Relaxed crystal structures

Zr2Ir2Zn (Immm), relaxed in r2SCAN:
{"group": "Immm", "cell": {"a": 4.181, "b": 5.598, "c": 7.639}, "sites": [["Zr", "4i", 0, 0, 0.3013], ["Ir", "4g", 0, 0.2625, 0], ["Zn", "2b", 0, 0.5, 0.5]]}

CsIr2Sn2 (I4/mmm), relaxed in r2SCAN:
{"group": "I4/mmm", "cell": {"a": 4.043, "c": 17.511}, "sites": [["Cs", "2a", 0, 0, 0], ["Ir", "4d", 0, 0.5, 0.25], ["Sn", "4e", 0, 0, 0.3471]]}

BaIr2Sn2 (I4/mmm), relaxed in r2SCAN:
{"group": "I4/mmm", "cell": {"a": 4.476, "c": 11.993}, "sites": [["Ba", "2a", 0, 0, 0], ["Ir", "4d", 0, 0.5, 0.25], ["Sn", "4e", 0, 0, 0.3638]]}
